Relaxed surfaces of YSc3S8Ag4 (P3m1)

Miller indices refer to the conventional cell with roughly a = 7.7 Å, c = 6.7 Å. A slab's termination, or an adsorbate's site, needn't be the most stable one. Unless it was free, the lattice is the bulk crystal's, which may come from another functional.

A (02-21) slab (16 Ag, 32 S, 12 Sc and 4 Y atoms), relaxed in r2SCAN with the first 20 atoms held:
64
Lattice="7.6958 0 0 -3.8479 14.9853 0 0 0 27.2817" pbc="T T F"
S 3.848 0.1 12.526
S 2.015 7.69 12.516
S 5.681 7.69 12.516
S 0 0.128 12.657
Sc 3.848 5.96 12.943
Y 0 5.973 12.962
Sc -1.934 13.445 12.958
Sc 1.934 13.445 12.958
S 0 11.637 13.224
S 1.978 4.103 13.309
S 5.718 4.103 13.309
S 3.848 11.638 13.295
Ag 3.848 2.263 13.6
Ag 0 2.373 13.619
Ag -1.896 9.845 13.662
Ag 1.896 9.845 13.662
S 3.848 6.11 15.511
S -2.015 13.701 15.501
S 2.015 13.701 15.501
S 0 6.138 15.642
S 1.989 1.478 9.238
S 5.643 1.531 9.245
S 3.908 8.969 9.256
S 0.022 8.969 9.407
Ag 3.652 3.315 9.744
Ag -1.822 10.718 9.713
Ag 0.779 3.426 10.047
Y 3.819 14.908 10.039
Sc 5.775 7.428 10.075
Sc 1.967 7.473 10.072
Sc -0.003 14.883 10.1
S 0.037 5.718 10.165
S 3.856 5.683 10.288
S -1.873 13.102 10.287
S 1.85 13.112 10.313
Ag 0.848 10.844 10.806
Ag 5.907 2.638 11.368
Ag 3.685 10.083 11.406
Sc 1.913 4.454 15.944
Sc 5.801 4.457 16.03
Y 0.005 11.967 16.045
Sc 3.841 11.938 16.058
S 0.001 2.602 16.174
S 3.856 2.577 16.173
S -2.01 10.064 16.205
S 2.014 10.079 16.199
Ag 1.965 0.623 17.024
Ag 5.741 0.61 17.041
Ag 4.051 8.023 17.04
Ag -0.857 6.903 17.977
S 1.856 4.636 18.509
S 5.842 4.637 18.531
Sc 0.001 2.802 18.648
S 3.853 12.027 18.565
Sc -1.875 10.242 18.682
Sc 1.873 10.257 18.671
S -0.014 11.985 18.676
Y 3.851 2.806 18.787
Ag 1.986 7.051 18.925
Ag 3.859 14.425 18.954
S 1.816 1.224 19.436
S 5.891 1.226 19.448
S 0 8.691 19.4
S 3.824 8.75 19.415

A (11-20) slab (12 Ag, 24 S, 9 Sc and 3 Y atoms), relaxed in r2SCAN with the first 24 atoms held:
48
Lattice="6.7108 0 0 0 13.3295 0 0 0 27.0251" pbc="T T F"
S 1.298 1.163 11.498
S 5.148 12.187 11.534
Ag 3.737 1.095 11.616
Sc 6.648 3.327 11.579
S 5.148 5.523 11.643
Ag 3.737 7.759 11.561
Sc 6.648 9.992 11.598
S 1.298 7.828 11.679
Y 6.669 0 13.513
S 5.148 2.284 13.513
S 1.215 4.443 13.513
Ag 3.63 4.443 13.513
Sc 6.648 6.676 13.513
S 5.18 8.886 13.513
S 1.298 11.003 13.513
Ag 3.737 11.14 13.513
S 1.298 7.828 15.346
Ag 3.737 1.095 15.409
Sc 6.648 3.327 15.446
S 5.148 5.523 15.382
Sc 6.648 9.992 15.427
S 1.298 1.163 15.527
Ag 3.737 7.759 15.464
S 5.148 12.187 15.491
S 5.193 5.492 7.491
S 1.231 7.972 7.51
Ag 3.259 6.773 7.713
Sc 6.591 9.772 8.04
Ag 3.763 4.353 9.182
Ag 2.637 9.186 9.307
S 1.097 11.319 9.382
Y 6.612 6.347 9.497
S 5.135 2.112 9.692
S 5.113 8.988 9.705
S 1.409 4.297 9.847
Sc 6.456 0.183 9.975
Sc 6.456 0.183 17.05
S 1.409 4.297 17.178
S 5.135 2.112 17.334
S 5.113 8.988 17.32
Y 6.612 6.347 17.529
S 1.097 11.319 17.643
Ag 2.637 9.186 17.718
Ag 3.763 4.353 17.843
Sc 6.591 9.772 18.985
Ag 3.259 6.773 19.312
S 5.193 5.492 19.534
S 1.231 7.972 19.515

A (02-21) slab (16 Ag, 32 S, 12 Sc and 4 Y atoms), relaxed in r2SCAN with the first 32 atoms held:
64
Lattice="7.6958 0 0 -3.8479 14.9853 0 0 0 25.4001" pbc="T T F"
S 3.848 0.1 10.645
S 2.015 7.69 10.635
S 5.681 7.69 10.635
S 0 0.128 10.775
Y 0 5.973 11.081
Sc 3.848 5.96 11.062
Sc -1.934 13.445 11.076
Sc 1.934 13.445 11.076
S 0 11.637 11.343
S 1.978 4.103 11.427
S 5.718 4.103 11.427
S 3.848 11.638 11.413
Ag 3.848 2.263 11.719
Ag 0 2.373 11.738
Ag -1.896 9.845 11.781
Ag 1.896 9.845 11.781
S 3.848 6.11 13.629
S -2.015 13.701 13.619
S 2.015 13.701 13.619
S 0 6.138 13.76
Sc 3.848 11.97 14.046
Sc 1.914 4.47 14.061
Sc 5.781 4.47 14.061
Y 0 11.984 14.065
S 3.848 2.663 14.328
S 0 2.663 14.398
S -1.978 10.114 14.412
S 1.978 10.114 14.412
Ag 3.848 8.274 14.704
Ag 0 8.384 14.722
Ag 1.952 0.87 14.765
Ag 5.744 0.87 14.765
S 2.041 1.513 7.488
S 5.655 1.513 7.488
S 3.848 8.941 7.475
S 0 8.934 7.567
Y 0 0.011 8.13
Ag 1.878 3.833 8.201
Ag 5.818 3.833 8.201
Sc 1.944 7.508 8.159
Sc 5.752 7.508 8.159
Ag 3.848 11.263 8.248
Sc 0 14.978 8.173
Ag 0 11.247 8.277
S 0 5.629 8.351
S 3.848 5.607 8.503
S -1.895 13.045 8.507
S 1.895 13.045 8.507
S 1.834 4.668 16.704
S 5.862 4.668 16.704
S 3.848 12.079 16.702
Sc 0 2.862 16.815
Ag 1.925 7.121 16.826
Ag 5.771 7.121 16.826
Sc -1.938 10.351 16.848
Sc 1.938 10.351 16.848
Ag 3.848 14.512 16.828
Y 3.848 2.9 16.92
S 0 12.08 16.853
Ag 0 14.549 16.879
S 1.86 1.178 17.475
S 5.836 1.178 17.475
S 0 8.748 17.456
S 3.848 8.734 17.486

A (01-11) slab (12 Ag, 24 S, 9 Sc and 3 Y atoms), relaxed in r2SCAN with the first 16 atoms held:
48
Lattice="7.6958 0 0 -3.8479 9.458 0 0 0 27.7192" pbc="T T F"
Ag -1.896 8.185 12.379
Ag 1.896 8.185 12.379
S 3.848 0.566 12.529
S 0 0.545 12.596
Sc 1.914 2.365 12.847
Sc 5.781 2.365 12.847
S 3.848 4.058 12.954
S 0 4.043 13.087
Ag 3.848 5.772 14.657
Ag 0 5.87 14.709
S -1.978 7.61 14.96
S 1.978 7.61 14.96
Sc 0 0.029 15.199
Y 3.848 0.036 15.222
S 1.833 1.806 15.34
S 5.863 1.806 15.34
S 0 5.365 7.676
S 3.848 5.285 7.808
Ag 1.872 3.712 7.956
Ag 5.824 3.712 7.956
S 3.848 8.715 7.962
S 0 8.665 8.088
Sc -1.941 7.126 8.324
Sc 1.941 7.126 8.324
Ag 3.848 0.785 9.905
S 1.98 2.734 10.244
S 5.716 2.734 10.244
Ag 3.848 9.3 10.269
Sc 3.848 4.575 10.435
Y 0 4.619 10.457
S -2.016 6.409 10.695
S 2.016 6.409 10.695
S 0 5.263 17.207
S 3.848 5.273 17.21
Ag 1.917 3.23 17.356
Ag 5.778 3.23 17.356
Sc -1.922 7.112 17.636
Sc 1.922 7.112 17.636
S 3.848 8.81 17.686
S 0 8.794 17.825
Ag 0 1.425 18.92
Ag 3.848 1.508 18.955
Sc 0 4.782 19.62
Y 3.848 4.765 19.779
S 1.855 2.897 19.889
S 5.841 2.897 19.889
S -1.822 6.467 20.045
S 1.822 6.467 20.045

A (10-10) slab (8 Ag, 16 S, 6 Sc and 2 Y atoms), relaxed in r2SCAN with the first 10 atoms held:
32
Lattice="6.7108 0 0 0 7.6958 0 0 0 27.5711" pbc="T T F"
Sc 6.648 0 12.104
Y 6.669 3.848 12.093
Ag 3.737 1.952 13.188
Ag 3.737 5.744 13.188
S 1.298 1.833 13.256
S 1.298 5.863 13.256
S 5.18 0 14.315
S 5.148 3.848 14.377
Sc 6.648 1.914 15.42
Sc 6.648 5.781 15.42
S 5.354 0 7.637
S 5.409 3.848 7.62
Sc 6.333 1.905 8.9
Sc 6.333 5.791 8.9
Ag 3.466 3.848 8.967
Ag 3.495 0 9.172
S 1.247 3.848 9.798
S 1.209 0 9.931
S 5.108 1.84 11.088
S 5.108 5.856 11.088
S 1.339 0 16.501
Ag 3.801 0 16.465
S 1.303 3.848 16.514
Ag 3.741 3.848 16.463
S 5.278 1.975 17.785
S 5.278 5.721 17.785
Ag 3.065 2.02 18.694
Sc 0.23 3.848 18.748
Ag 3.065 5.675 18.694
Y 0.192 0 18.854
S 1.2 2.05 20.158
S 1.2 5.646 20.158
